Relaxed crystal structures

Ni3PbBiS2 (R-3m), relaxed in r2SCAN:
{"group": "R-3m", "cell": {"a": 5.693, "c": 13.216}, "sites": [["Ni", "9d", 0.5, 0, 0.5], ["Pb", "3a", 0, 0, 0], ["Bi", "3b", 0, 0, 0.5], ["S", "6c", 0, 0, 0.2741]]}

Ni3CdInS2 (R-3m), relaxed in PBEsol:
{"group": "R-3m", "cell": {"a": 5.261, "c": 13.695}, "sites": [["Ni", "9d", 0.5, 0, 0.5], ["Cd", "3a", 0, 0, 0], ["In", "3b", 0, 0, 0.5], ["S", "6c", 0, 0, 0.2767]]}

Ni3PbBiSe2 (R-3m), relaxed in r2SCAN:
{"group": "R-3m", "cell": {"a": 5.736, "c": 13.869}, "sites": [["Ni", "9d", 0.5, 0, 0.5], ["Pb", "3a", 0, 0, 0], ["Bi", "3b", 0, 0, 0.5], ["Se", "6c", 0, 0, 0.2799]]}

Ni3PbBiS2 (R-3m), relaxed in r2SCAN:
{"group": "R-3m", "cell": {"a": 5.757, "c": 13.187}, "sites": [["Ni", "9d", 0.5, 0, 0.5], ["Bi", "3a", 0, 0, 0], ["Pb", "3b", 0, 0, 0.5], ["S", "6c", 0, 0, 0.2715]]}
